Relaxed structures from a DFT study of interstitial H in amorphous In-Ga oxide (In:Ga = 1:5)

They can include metastable forms and reference structures, such as a clean host or a free molecule. Learned potentials proposed many of the starting structures, and made any amorphous part.

A periodic cell (Ga60HIn12O108, charge +1), relaxed in HSE06:
181
Lattice="12.9771 0 0 0 12.9771 0 0 0 12.9771" pbc="T T T"
Ga 7.92 2.03 0.054
O 6.459 3.222 0.06
Ga 2.653 8.205 0.114
Ga 8.309 9.343 0.138
O 12.368 10.008 0.137
O 4.174 4.348 0.155
O 11.262 5.302 0.18
Ga 11.441 7.222 0.179
O 11.96 2.386 0.287
Ga 12.844 4.068 0.429
In 10.848 11.373 0.494
Ga 4.988 5.92 0.647
O 1.556 3.127 0.654
O 8.403 5.673 0.699
O 2.167 12.707 0.68
O 3.281 6.646 0.847
Ga 2.478 4.854 0.935
O 9.986 8.057 0.915
O 5.029 12.195 0.871
O 9.441 2.751 0.955
Ga 9.816 4.551 1.118
O 4.013 1.665 1.163
In 7.316 12.083 1.162
O 7.473 8.135 1.36
Ga 5.572 2.555 1.532
O 1.967 9.292 1.494
O 8.967 10.597 1.505
O 12.647 7.674 1.562
O 6.978 1.238 1.735
Ga 10.938 1.691 1.678
O 4.758 9.472 1.658
Ga 0.056 9.553 1.879
Ga 2.49 2.326 1.974
Ga 8.936 6.992 2.016
O 10.795 12.854 2.007
O 12.867 4.674 2.231
O 5.603 6.384 2.296
Ga 5.952 8.256 2.319
O 0.313 11.437 2.43
Ga 1.801 12.416 2.428
O 3.066 4.01 2.583
Ga 3.26 9.71 2.703
Ga 4.861 12.353 2.712
O 9.774 5.385 2.8
Ga 0.054 6.427 2.808
O 6.147 3.574 2.936
O 11.296 10.135 2.921
O 6.501 11.537 3.012
Ga 9.515 9.744 3.09
O 1.871 6.304 3.242
O 3.259 11.501 3.159
O 1.803 1.135 3.252
O 11.602 2.2 3.301
Ga 11.737 11.925 3.452
O 9.072 8.011 3.601
Ga 5.845 5.188 3.712
O 4.985 0.85 3.756
In 7.054 1.841 3.855
O 8.944 2.57 3.907
O 0.739 8.741 3.985
In 12.424 3.928 4.145
O 6.254 8.546 4.085
Ga 2.64 4.852 4.204
O 3.568 8.65 4.173
O 12.261 6.045 4.45
Ga 2.085 7.612 4.521
O 7.375 5.878 4.556
O 8.808 10.614 4.577
Ga 10.37 1.732 4.744
In 9.142 4.616 4.663
Ga 7.177 11.481 4.72
O 1.405 3.571 4.82
O 4.387 5.183 4.813
Ga 7.704 7.698 4.831
O 10.809 12.904 4.788
Ga 1.557 1.723 5.048
O 12.809 11.448 5.04
O 7.498 0.265 5.184
Ga 12.929 9.669 5.328
Ga 4.958 9.083 5.414
Ga 4.75 1.109 5.547
O 10.884 3.501 5.494
O 5.857 2.563 5.559
O 5.874 10.687 5.718
O 2.281 6.324 5.825
O 0.063 1.258 5.981
Ga 11.693 6.812 6.02
O 11.48 8.667 5.995
O 2.99 1.315 6.089
Ga 11.854 12.449 6.301
O 8.356 3.813 6.396
O 8.091 8.48 6.42
O 10.137 5.974 6.511
O 5.429 7.691 6.598
O 3.665 9.955 6.581
In 9.328 10.088 6.557
O 9.84 1.399 6.68
In 4.292 5.991 6.764
Ga 8.198 0.592 6.88
O 4.989 0.033 6.998
Ga 6.739 3.241 6.983
O 0.859 9.648 6.973
Ga 10.053 3.175 7.218
O 10.987 10.984 7.203
H 8.002 6.165 7.306
Ga 4.763 11.243 7.311
O 8.21 11.808 7.347
O 12.792 6.475 7.447
O 5.729 4.625 7.736
Ga 1.548 6.075 7.709
Ga 2.473 9.278 7.746
Ga 0.071 1.627 7.815
O 2.985 4.795 7.932
Ga 3.32 0.794 7.957
O 7.292 1.768 8.031
O 11.857 2.997 8.137
O 2.675 7.482 8.148
In 6.779 8.451 8.097
In 12.076 9.443 8.1
O 12.349 12.907 8.053
O 8.084 6.481 8.218
Ga 9.973 6.026 8.359
O 5.856 10.355 8.526
O 1.756 1.773 8.562
O 3.277 12.045 8.642
O 4.516 1.993 8.71
O 9.382 4.073 8.708
O 10.705 7.886 8.864
Ga 7.438 11.191 8.89
Ga 4.01 3.721 9.041
O 8.453 9.648 8.969
In 6.693 5.416 9.455
O 2.917 9.517 9.54
O 5.872 7.321 9.596
O 0.335 8.615 9.573
O 11.218 5.531 9.688
O 0.998 6.129 9.75
Ga 11.883 3.829 9.78
Ga 12.266 7.037 9.82
Ga 11.85 12.41 9.763
In 6.303 1.414 9.877
O 11.661 10.557 10.04
Ga 2.105 7.823 10.053
O 7.384 12.494 10.146
O 5.521 3.917 10.236
Ga 2.884 11.206 10.259
O 12.845 0.995 10.398
Ga 1.578 2.109 10.418
Ga 9.036 3.542 10.448
O 10.35 0.238 10.54
In 9.884 9.098 10.458
O 2.98 3.555 10.648
O 0.464 3.606 10.705
O 8.243 5.215 10.827
O 3.281 6.534 10.847
O 10.707 3.018 10.964
Ga 1.833 5.036 10.998
O 1.155 11.22 11.049
O 7.951 2.215 11.059
Ga 4.84 7.473 11.08
Ga 8.864 12.421 11.242
Ga 0.056 9.626 11.335
O 2.303 0.791 11.447
O 11.609 7.923 11.444
O 5.03 1.409 11.572
Ga 11.516 1.444 11.648
O 8.4 8.142 11.639
O 4.032 11.575 11.649
Ga 4.913 3.248 11.846
O 1.435 8.382 11.782
O 9.472 10.711 11.866
Ga 7.873 6.462 12.143
O 5.99 6.497 12.214
O 4.237 8.833 12.165
Ga 0.968 12.67 12.214
O 12.127 12.797 12.543
Ga 3.836 0.297 12.611
O 1.121 5.387 12.691
Ga 4.995 10.453 12.843
O 6.835 10.5 12.783
O 8.543 0.23 12.865

A periodic cell (Ga60HIn12O108, charge +1), relaxed in r2SCAN:
181
Lattice="12.9771 0 0 0 12.9771 0 0 0 12.9771" pbc="T T T"
Ga 7.947 2.034 0.043
O 6.486 3.226 0.029
O 11.284 5.291 0.131
Ga 11.454 7.219 0.131
Ga 2.65 8.197 0.099
Ga 8.329 9.326 0.111
O 12.38 9.989 0.131
O 4.199 4.328 0.202
O 11.988 2.362 0.274
Ga 12.875 4.058 0.392
In 10.855 11.365 0.481
Ga 5.021 5.922 0.63
O 1.587 3.13 0.653
O 8.41 5.66 0.724
O 2.204 12.657 0.707
O 3.312 6.654 0.836
O 9.99 8.051 0.865
O 5.055 12.19 0.859
O 9.452 2.756 0.984
Ga 2.496 4.876 0.988
Ga 9.853 4.559 1.119
In 7.34 12.085 1.144
O 4.021 1.652 1.176
O 7.486 8.13 1.34
Ga 5.573 2.584 1.497
O 12.644 7.662 1.536
O 1.972 9.293 1.471
O 8.987 10.595 1.489
O 4.772 9.486 1.645
O 6.996 1.255 1.725
Ga 10.948 1.699 1.665
Ga 0.064 9.542 1.888
Ga 2.501 2.324 1.992
Ga 8.956 6.997 2.017
O 10.813 12.865 1.999
O 12.845 4.634 2.217
O 5.595 6.399 2.288
Ga 5.968 8.262 2.304
O 0.31 11.45 2.402
Ga 1.815 12.404 2.461
O 3.069 4.002 2.624
Ga 3.265 9.691 2.689
Ga 4.874 12.311 2.7
O 9.859 5.404 2.798
Ga 0.032 6.394 2.766
O 6.119 3.587 2.928
O 11.312 10.144 2.928
O 6.531 11.531 2.999
Ga 9.525 9.765 3.091
O 1.861 6.287 3.192
O 3.27 11.477 3.185
O 1.785 1.133 3.271
O 11.517 2.242 3.321
Ga 11.745 11.946 3.447
O 9.112 8.029 3.589
O 4.97 0.813 3.741
Ga 5.84 5.21 3.713
In 7.006 1.858 3.845
O 0.748 8.78 3.924
O 8.858 2.676 4.098
O 6.286 8.597 4.058
In 12.419 3.932 4.162
Ga 2.639 4.864 4.243
O 3.581 8.615 4.151
O 7.421 5.933 4.41
O 12.279 6.053 4.447
Ga 2.067 7.608 4.47
O 8.843 10.661 4.567
In 9.184 4.721 4.712
Ga 7.199 11.494 4.713
Ga 10.318 1.753 4.768
O 4.395 5.215 4.838
Ga 7.721 7.721 4.816
O 10.819 12.939 4.798
O 1.398 3.562 4.853
O 12.847 11.488 5.02
Ga 1.547 1.714 5.078
O 7.528 0.29 5.167
Ga 12.94 9.696 5.287
Ga 4.981 9.084 5.393
Ga 4.714 1.015 5.53
O 5.765 2.518 5.554
O 10.878 3.517 5.576
O 5.871 10.713 5.689
O 2.224 6.307 5.778
Ga 11.675 6.848 5.997
O 11.483 8.703 5.954
O 2.967 1.226 6.108
O 0.057 1.272 6.05
Ga 11.901 12.485 6.301
O 7.954 4.162 6.411
O 10.099 5.995 6.424
O 8.135 8.505 6.384
O 5.469 7.687 6.548
O 3.677 9.947 6.557
In 9.346 10.117 6.561
O 9.826 1.437 6.711
In 4.234 6.064 6.804
Ga 8.175 0.612 6.887
H 7.954 4.995 6.918
O 0.881 9.641 6.928
O 5.031 0.009 7.02
Ga 6.487 3.184 7.048
O 11.008 11.035 7.185
Ga 10.356 3.088 7.345
Ga 4.802 11.203 7.32
O 8.197 11.832 7.341
O 12.756 6.498 7.448
Ga 1.504 6.029 7.698
Ga 2.488 9.252 7.715
O 5.548 4.606 7.811
Ga 0.181 1.556 7.922
O 2.898 4.754 7.9
Ga 3.379 0.775 7.988
O 7.287 1.803 8.023
O 2.677 7.438 8.099
In 6.887 8.328 8.087
In 12.096 9.486 8.075
O 12.443 12.844 8.084
O 12.027 3 8.22
Ga 9.831 6.085 8.295
O 8.041 6.481 8.308
O 5.886 10.279 8.509
O 1.855 1.777 8.628
O 9.373 3.988 8.599
O 4.577 2.027 8.656
O 3.317 12.023 8.659
O 10.71 7.914 8.783
O 8.512 9.667 8.925
Ga 7.433 11.167 8.881
Ga 4.037 3.761 9.011
In 6.711 5.436 9.477
O 5.742 7.296 9.524
O 0.355 8.595 9.523
O 2.93 9.481 9.516
O 11.157 5.533 9.602
O 0.975 6.089 9.734
Ga 12.244 7.025 9.694
Ga 11.911 12.388 9.807
In 6.321 1.422 9.897
Ga 11.942 3.9 9.854
Ga 2.094 7.805 10.029
O 11.681 10.537 10.044
O 7.386 12.482 10.138
O 5.576 3.883 10.247
Ga 2.899 11.166 10.257
O 12.867 1.051 10.353
Ga 9.053 3.511 10.386
In 9.889 9.073 10.43
O 10.375 0.239 10.507
Ga 1.619 2.13 10.483
O 3.023 3.571 10.661
O 0.489 3.628 10.825
O 3.263 6.514 10.845
O 10.727 3.027 10.944
O 8.281 5.139 10.863
O 8.007 2.164 11.043
Ga 1.871 5.071 11.033
O 1.16 11.206 11.03
Ga 4.834 7.469 11.064
Ga 8.883 12.422 11.218
Ga 0.042 9.595 11.319
O 11.62 7.913 11.386
O 2.307 0.784 11.493
O 5.023 1.405 11.576
Ga 11.533 1.446 11.624
O 8.385 8.116 11.601
O 4.037 11.56 11.648
Ga 4.9 3.255 11.837
O 1.431 8.364 11.761
O 9.48 10.699 11.843
Ga 7.91 6.424 12.138
O 6.01 6.471 12.172
O 4.237 8.823 12.151
Ga 1.004 12.62 12.253
O 12.147 12.766 12.477
Ga 3.854 0.286 12.628
O 1.148 5.422 12.731
Ga 5.01 10.437 12.833
O 6.852 10.489 12.759
O 8.597 0.23 12.86

A periodic cell (Ga60HIn12O108, charge +1), relaxed in HSE06:
181
Lattice="12.9771 0 0 0 12.9771 0 0 0 12.9771" pbc="T T T"
Ga 7.948 2.033 0.042
O 6.483 3.207 0.039
Ga 2.648 8.197 0.097
Ga 8.326 9.323 0.128
O 12.374 9.997 0.127
O 4.202 4.332 0.18
O 11.279 5.296 0.161
Ga 11.446 7.221 0.15
O 11.972 2.381 0.27
Ga 12.868 4.063 0.414
In 10.86 11.37 0.479
Ga 5.005 5.926 0.63
O 1.575 3.122 0.66
O 8.415 5.669 0.716
O 2.192 12.68 0.692
O 3.294 6.643 0.825
O 9.988 8.052 0.888
O 5.056 12.192 0.854
O 9.45 2.756 0.982
Ga 2.498 4.854 0.956
Ga 9.84 4.56 1.127
In 7.335 12.08 1.143
O 4.026 1.655 1.17
O 7.487 8.134 1.359
Ga 5.583 2.562 1.507
O 12.642 7.667 1.549
O 1.972 9.283 1.48
O 8.988 10.6 1.487
O 4.771 9.478 1.647
O 7 1.247 1.741
Ga 10.951 1.698 1.66
Ga 0.063 9.547 1.877
Ga 2.507 2.321 1.984
Ga 8.951 6.996 2.024
O 10.823 12.865 1.994
O 12.857 4.648 2.226
O 5.585 6.399 2.285
Ga 5.965 8.26 2.314
O 0.319 11.441 2.415
Ga 1.815 12.407 2.44
O 3.065 4.004 2.603
Ga 3.267 9.694 2.689
Ga 4.875 12.318 2.691
O 9.827 5.398 2.805
Ga 0.047 6.404 2.779
O 6.113 3.576 2.933
O 11.307 10.15 2.914
O 6.527 11.532 2.991
Ga 9.525 9.765 3.085
O 1.867 6.293 3.212
O 3.271 11.483 3.156
O 1.796 1.132 3.261
O 11.503 2.26 3.311
Ga 11.746 11.938 3.444
O 9.105 8.036 3.592
O 4.979 0.808 3.743
Ga 5.847 5.207 3.702
In 7.013 1.854 3.849
O 0.757 8.765 3.956
O 8.85 2.678 4.111
O 6.278 8.579 4.069
In 12.421 3.932 4.156
Ga 2.645 4.86 4.223
O 3.582 8.634 4.158
O 7.419 5.933 4.415
O 12.274 6.04 4.44
Ga 2.086 7.609 4.483
O 8.834 10.657 4.564
In 9.179 4.718 4.717
Ga 7.188 11.489 4.702
Ga 10.318 1.759 4.762
O 1.4 3.561 4.827
O 4.399 5.199 4.825
Ga 7.724 7.721 4.82
O 10.832 12.95 4.791
O 12.826 11.468 5.021
Ga 1.563 1.716 5.064
O 7.52 0.28 5.166
Ga 12.95 9.684 5.309
Ga 4.98 9.078 5.406
Ga 4.721 1.021 5.526
O 5.787 2.508 5.557
O 10.879 3.517 5.567
O 5.866 10.709 5.682
O 2.255 6.316 5.789
O 0.083 1.256 6.032
Ga 11.69 6.829 5.997
O 11.509 8.679 5.972
O 2.981 1.249 6.102
Ga 11.891 12.468 6.294
O 7.963 4.172 6.42
O 10.107 5.992 6.426
O 8.126 8.518 6.386
O 5.454 7.68 6.567
O 3.678 9.944 6.571
In 9.327 10.132 6.557
O 9.806 1.446 6.693
In 4.246 6.04 6.783
Ga 8.169 0.608 6.881
H 7.964 4.998 6.931
O 5.017 0.003 7.008
Ga 6.503 3.185 7.047
O 0.874 9.67 6.958
O 11.005 11.007 7.172
Ga 10.355 3.083 7.335
Ga 4.803 11.201 7.318
O 12.77 6.466 7.433
O 8.204 11.833 7.353
Ga 1.518 6.045 7.701
Ga 2.482 9.266 7.728
O 5.561 4.6 7.809
Ga 0.182 1.553 7.888
O 2.919 4.777 7.912
Ga 3.389 0.774 7.982
O 7.279 1.794 8.019
O 2.658 7.459 8.116
In 6.89 8.323 8.091
In 12.084 9.467 8.079
O 12.387 12.871 8.068
O 12.023 2.983 8.203
Ga 9.84 6.091 8.291
O 8.048 6.478 8.307
O 5.898 10.278 8.494
O 1.847 1.751 8.613
O 9.387 3.981 8.599
O 4.579 2.023 8.668
O 3.327 12.028 8.664
O 10.711 7.912 8.807
O 8.505 9.661 8.946
Ga 7.436 11.161 8.886
Ga 4.047 3.761 9.013
In 6.713 5.442 9.468
O 0.334 8.599 9.541
O 2.914 9.493 9.526
O 11.162 5.53 9.591
O 5.775 7.303 9.551
O 0.968 6.104 9.742
Ga 12.234 7.027 9.739
Ga 11.939 3.892 9.827
Ga 11.888 12.395 9.791
In 6.329 1.417 9.898
Ga 2.083 7.812 10.033
O 11.682 10.547 10.039
O 7.394 12.482 10.133
O 5.571 3.907 10.248
Ga 2.9 11.176 10.261
O 12.874 1.014 10.369
Ga 9.059 3.518 10.384
In 9.887 9.078 10.442
O 10.373 0.238 10.527
Ga 1.628 2.128 10.458
O 3.019 3.574 10.643
O 0.496 3.616 10.768
O 3.256 6.528 10.844
O 10.733 3.021 10.926
O 8.27 5.142 10.857
O 8 2.181 11.041
Ga 1.864 5.063 11.011
O 1.167 11.214 11.04
Ga 4.83 7.467 11.068
Ga 8.88 12.419 11.224
Ga 0.05 9.613 11.318
O 11.604 7.908 11.405
O 2.314 0.794 11.482
O 5.028 1.409 11.565
Ga 11.542 1.448 11.622
O 8.403 8.119 11.624
O 4.039 11.56 11.652
Ga 4.919 3.254 11.834
O 1.427 8.374 11.766
O 9.487 10.707 11.848
Ga 7.902 6.426 12.135
O 6.005 6.487 12.189
O 4.235 8.823 12.157
Ga 0.996 12.645 12.231
O 12.148 12.786 12.507
Ga 3.854 0.288 12.617
O 1.145 5.392 12.71
Ga 5.011 10.437 12.834
O 6.851 10.486 12.772
O 8.564 0.229 12.855

A periodic cell (Ga60HIn12O108, charge +1), relaxed in r2SCAN:
181
Lattice="12.9771 0 0 0 12.9771 0 0 0 12.9771" pbc="T T T"
O 6.457 3.211 0.123
Ga 11.434 7.188 0.139
Ga 2.634 8.212 0.07
Ga 8.293 9.33 0.144
O 12.325 10.04 0.062
Ga 7.893 1.955 0.166
O 4.149 4.348 0.156
O 11.217 5.266 0.175
O 11.973 2.372 0.257
Ga 12.828 4.075 0.335
In 10.794 11.421 0.417
O 1.548 3.1 0.612
Ga 4.917 5.934 0.696
O 2.178 12.716 0.683
O 3.201 6.643 0.837
Ga 2.418 4.84 0.91
O 8.352 5.658 0.881
O 5.029 12.188 0.852
O 9.435 2.733 0.998
O 10.024 8.022 0.957
O 3.995 1.64 1.2
Ga 9.794 4.539 1.193
In 7.305 12.027 1.16
O 7.498 8.127 1.393
O 1.97 9.343 1.438
O 12.711 7.708 1.452
O 8.984 10.565 1.498
Ga 5.531 2.557 1.579
O 4.751 9.445 1.623
Ga 10.946 1.689 1.652
O 6.98 1.214 1.767
Ga 0.051 9.595 1.78
Ga 2.46 2.326 1.976
O 10.831 12.856 1.974
O 0.06 4.775 2.099
Ga 8.987 6.979 2.095
O 5.542 6.4 2.342
Ga 5.961 8.26 2.331
O 0.309 11.462 2.351
Ga 1.805 12.43 2.444
O 3.055 4.005 2.578
Ga 0.181 6.535 2.743
Ga 3.259 9.709 2.678
Ga 4.852 12.366 2.693
O 9.904 5.347 2.884
O 11.34 10.119 2.922
O 6.176 3.579 2.95
O 6.46 11.473 2.986
Ga 9.558 9.709 3.079
O 1.965 6.339 3.246
O 3.257 11.504 3.161
O 1.755 1.147 3.274
O 11.601 2.238 3.27
Ga 11.757 11.929 3.417
O 5 0.869 3.727
Ga 5.854 5.19 3.732
O 9.119 7.989 3.659
In 7.124 1.879 3.862
In 12.483 3.997 3.932
O 9.013 2.667 4.036
O 0.794 8.733 3.954
O 6.311 8.574 4.086
Ga 2.675 4.858 4.219
O 3.621 8.662 4.152
O 12.33 6.09 4.342
Ga 2.148 7.631 4.545
O 8.845 10.623 4.535
O 7.393 5.868 4.552
Ga 7.189 11.433 4.664
Ga 10.428 1.751 4.789
O 1.387 3.595 4.811
In 9.2 4.724 4.804
O 10.844 12.931 4.765
O 4.415 5.146 4.856
Ga 7.712 7.677 4.882
O 12.878 11.498 4.987
O 7.541 0.227 5.097
Ga 1.511 1.751 5.092
Ga 12.97 9.705 5.263
Ga 5 9.09 5.413
Ga 4.75 1.102 5.516
O 11.12 3.511 5.511
O 5.898 2.542 5.551
O 5.901 10.7 5.711
O 2.314 6.321 5.825
Ga 11.764 6.883 5.89
O 11.51 8.722 5.913
O 0.02 1.291 6.065
O 2.99 1.327 6.07
O 10.146 6.077 6.32
Ga 11.913 12.475 6.276
H 11.57 3.544 6.383
O 8.134 8.47 6.444
O 8.397 3.803 6.489
In 9.342 10.083 6.529
O 5.483 7.691 6.572
O 3.686 9.97 6.551
O 9.803 1.348 6.691
Ga 8.139 0.495 6.819
In 4.333 6.016 6.819
O 0.892 9.691 6.922
O 5.013 0.038 6.974
Ga 6.719 3.226 7.002
O 10.987 11.034 7.132
O 12.795 6.468 7.346
Ga 4.803 11.24 7.305
O 8.171 11.748 7.338
Ga 9.618 2.917 7.637
Ga 1.554 6.082 7.678
Ga 2.497 9.299 7.718
O 5.709 4.572 7.777
Ga 3.314 0.821 7.937
O 2.995 4.811 7.948
Ga 12.962 1.59 7.966
O 7.316 1.706 7.991
O 11.612 2.962 8.121
Ga 9.887 6.385 8.131
O 2.67 7.5 8.133
In 12.119 9.56 8.068
O 12.386 12.821 8.072
In 6.849 8.324 8.166
O 1.741 1.813 8.529
O 8.17 6.665 8.518
O 5.843 10.294 8.529
O 3.287 12.07 8.62
O 4.527 2.001 8.693
O 10.752 8.016 8.741
Ga 7.406 11.153 8.91
Ga 4.106 3.765 9.03
O 8.833 3.828 8.979
O 8.459 9.653 9.007
In 6.955 5.306 9.423
O 11.067 5.562 9.415
O 5.767 7.136 9.537
O 0.317 8.63 9.537
O 2.897 9.541 9.519
Ga 11.806 3.917 9.725
O 0.939 6.144 9.679
Ga 12.214 7.033 9.706
Ga 11.844 12.412 9.809
In 6.298 1.432 9.884
Ga 2.076 7.853 10.026
O 11.645 10.565 10.042
O 7.343 12.491 10.144
O 12.781 1.125 10.24
Ga 2.883 11.231 10.229
O 5.628 3.855 10.252
Ga 1.602 2.169 10.385
O 10.314 0.29 10.5
In 9.855 9.066 10.463
O 2.994 3.583 10.61
O 0.433 3.664 10.582
Ga 8.96 3.497 10.758
O 3.207 6.535 10.848
Ga 1.838 5.069 10.923
O 10.72 3.101 10.991
Ga 4.828 7.4 11.047
O 1.142 11.257 11.003
O 8.19 5.119 11.142
O 7.962 2.038 11.216
Ga 8.829 12.473 11.233
Ga 0.043 9.658 11.279
O 2.262 0.82 11.43
O 11.543 7.844 11.373
O 5.009 1.418 11.589
Ga 11.515 1.493 11.587
O 4.008 11.581 11.642
O 8.387 8.109 11.689
O 1.391 8.401 11.756
O 9.442 10.725 11.825
Ga 4.963 3.267 11.873
O 4.21 8.813 12.101
Ga 0.99 12.663 12.228
O 5.943 6.538 12.299
Ga 7.819 6.466 12.305
O 12.13 12.803 12.393
Ga 3.834 0.305 12.61
O 1.09 5.372 12.607
Ga 4.97 10.421 12.813
O 6.815 10.468 12.76
O 8.633 0.156 12.949

A periodic cell (Ga60HIn12O108, charge +1), relaxed in HSE06:
181
Lattice="12.9771 0 0 0 12.9771 0 0 0 12.9771" pbc="T T T"
O 6.463 3.197 0.148
O 4.154 4.357 0.122
Ga 2.628 8.211 0.069
O 12.316 10.049 0.051
Ga 7.9 1.95 0.175
O 11.212 5.271 0.212
Ga 11.414 7.19 0.167
Ga 8.282 9.319 0.171
O 11.956 2.396 0.252
Ga 12.822 4.082 0.355
In 10.799 11.431 0.411
O 1.538 3.092 0.619
Ga 4.903 5.938 0.692
O 2.172 12.742 0.67
O 3.185 6.632 0.827
O 5.034 12.19 0.85
Ga 2.425 4.817 0.872
O 8.356 5.668 0.865
O 9.436 2.731 1.005
O 10.015 8.026 0.992
O 4.006 1.644 1.192
Ga 9.78 4.538 1.204
In 7.303 12.019 1.159
O 7.492 8.13 1.424
O 12.701 7.715 1.468
O 1.965 9.327 1.452
O 8.983 10.567 1.493
Ga 10.955 1.689 1.648
Ga 5.548 2.528 1.6
O 4.747 9.438 1.629
O 6.992 1.204 1.784
Ga 0.045 9.604 1.76
Ga 2.47 2.322 1.963
O 10.838 12.857 1.97
O 0.074 4.783 2.106
Ga 8.972 6.974 2.106
O 5.535 6.394 2.337
Ga 5.949 8.254 2.347
O 0.318 11.455 2.359
Ga 1.807 12.433 2.422
O 3.066 4.004 2.547
Ga 3.257 9.71 2.681
Ga 4.855 12.365 2.687
Ga 0.195 6.541 2.75
O 9.857 5.347 2.89
O 11.335 10.124 2.901
O 6.184 3.562 2.961
O 6.46 11.476 2.979
Ga 9.559 9.703 3.066
O 3.256 11.508 3.136
O 1.769 1.146 3.26
O 11.594 2.259 3.262
O 1.971 6.338 3.264
Ga 11.758 11.919 3.412
O 5.007 0.863 3.725
Ga 5.872 5.184 3.718
O 9.111 7.995 3.664
In 7.14 1.869 3.871
In 12.503 3.994 3.93
O 9.012 2.669 4.049
O 0.807 8.712 4.004
O 6.299 8.55 4.103
Ga 2.695 4.848 4.185
O 3.625 8.677 4.158
O 12.315 6.076 4.321
O 8.838 10.618 4.525
O 7.395 5.87 4.557
Ga 2.173 7.626 4.559
Ga 7.181 11.426 4.656
Ga 10.435 1.759 4.783
O 1.408 3.591 4.78
In 9.198 4.725 4.812
O 4.428 5.121 4.835
O 10.857 12.943 4.754
Ga 7.718 7.68 4.889
O 12.856 11.477 4.985
O 7.536 0.214 5.102
Ga 1.534 1.75 5.074
Ga 0.009 9.695 5.298
Ga 4.999 9.079 5.432
Ga 4.759 1.105 5.51
O 11.133 3.513 5.499
O 5.922 2.526 5.554
O 5.895 10.693 5.704
O 2.367 6.333 5.838
Ga 11.779 6.858 5.884
O 11.543 8.695 5.943
O 0.044 1.289 6.034
O 3.004 1.345 6.063
O 10.149 6.079 6.317
Ga 11.9 12.46 6.263
H 11.57 3.553 6.372
O 8.126 8.49 6.448
O 8.409 3.799 6.489
In 9.333 10.097 6.51
O 5.471 7.681 6.595
O 3.686 9.962 6.567
O 9.792 1.351 6.679
Ga 8.142 0.485 6.82
In 4.364 5.976 6.785
O 4.995 0.03 6.96
Ga 6.738 3.214 7.005
O 0.88 9.741 6.966
O 10.988 11.008 7.118
O 12.815 6.387 7.303
Ga 4.806 11.236 7.301
O 8.186 11.742 7.351
Ga 9.629 2.913 7.63
Ga 1.572 6.091 7.67
Ga 2.486 9.322 7.739
O 5.729 4.56 7.771
Ga 3.324 0.82 7.929
Ga 12.966 1.604 7.912
O 7.305 1.686 7.988
O 3.026 4.839 7.957
O 12.318 12.869 8.046
O 11.611 2.963 8.099
Ga 9.893 6.401 8.125
In 12.104 9.548 8.084
O 2.62 7.532 8.158
In 6.853 8.318 8.175
O 1.73 1.791 8.511
O 8.166 6.65 8.491
O 5.854 10.293 8.514
O 3.295 12.077 8.625
O 4.529 1.998 8.7
O 10.749 8.017 8.767
Ga 7.412 11.144 8.916
Ga 4.108 3.762 9.037
O 8.818 3.795 8.973
O 8.444 9.639 9.045
In 6.954 5.309 9.412
O 11.063 5.563 9.402
O 2.873 9.559 9.537
O 5.796 7.144 9.565
O 0.281 8.637 9.572
Ga 11.798 3.918 9.701
O 0.914 6.161 9.691
Ga 12.19 7.035 9.768
Ga 11.819 12.437 9.782
In 6.303 1.424 9.884
Ga 2.05 7.862 10.032
O 11.656 10.597 10.036
O 7.353 12.49 10.138
Ga 2.889 11.246 10.235
O 12.789 1.094 10.26
O 5.623 3.869 10.252
Ga 1.602 2.171 10.358
O 10.312 0.297 10.521
O 0.427 3.656 10.531
In 9.849 9.071 10.485
O 2.97 3.592 10.577
Ga 8.957 3.494 10.749
O 3.191 6.553 10.848
Ga 1.822 5.067 10.898
O 10.718 3.099 10.971
Ga 4.816 7.398 11.049
O 1.158 11.279 11.019
O 8.181 5.119 11.124
O 7.949 2.051 11.226
Ga 8.828 12.471 11.238
Ga 0.064 9.704 11.276
O 2.271 0.841 11.421
O 11.494 7.82 11.398
O 5.019 1.424 11.582
Ga 11.522 1.501 11.586
O 4.017 11.587 11.645
O 8.398 8.11 11.718
O 1.381 8.419 11.766
O 9.454 10.739 11.826
Ga 5.007 3.265 11.882
O 4.207 8.814 12.111
Ga 0.985 12.705 12.211
Ga 7.81 6.461 12.291
O 5.937 6.552 12.309
O 12.133 12.832 12.435
Ga 3.838 0.312 12.6
O 1.086 5.343 12.589
Ga 4.971 10.421 12.816
O 6.814 10.461 12.774
O 8.606 0.152 12.947
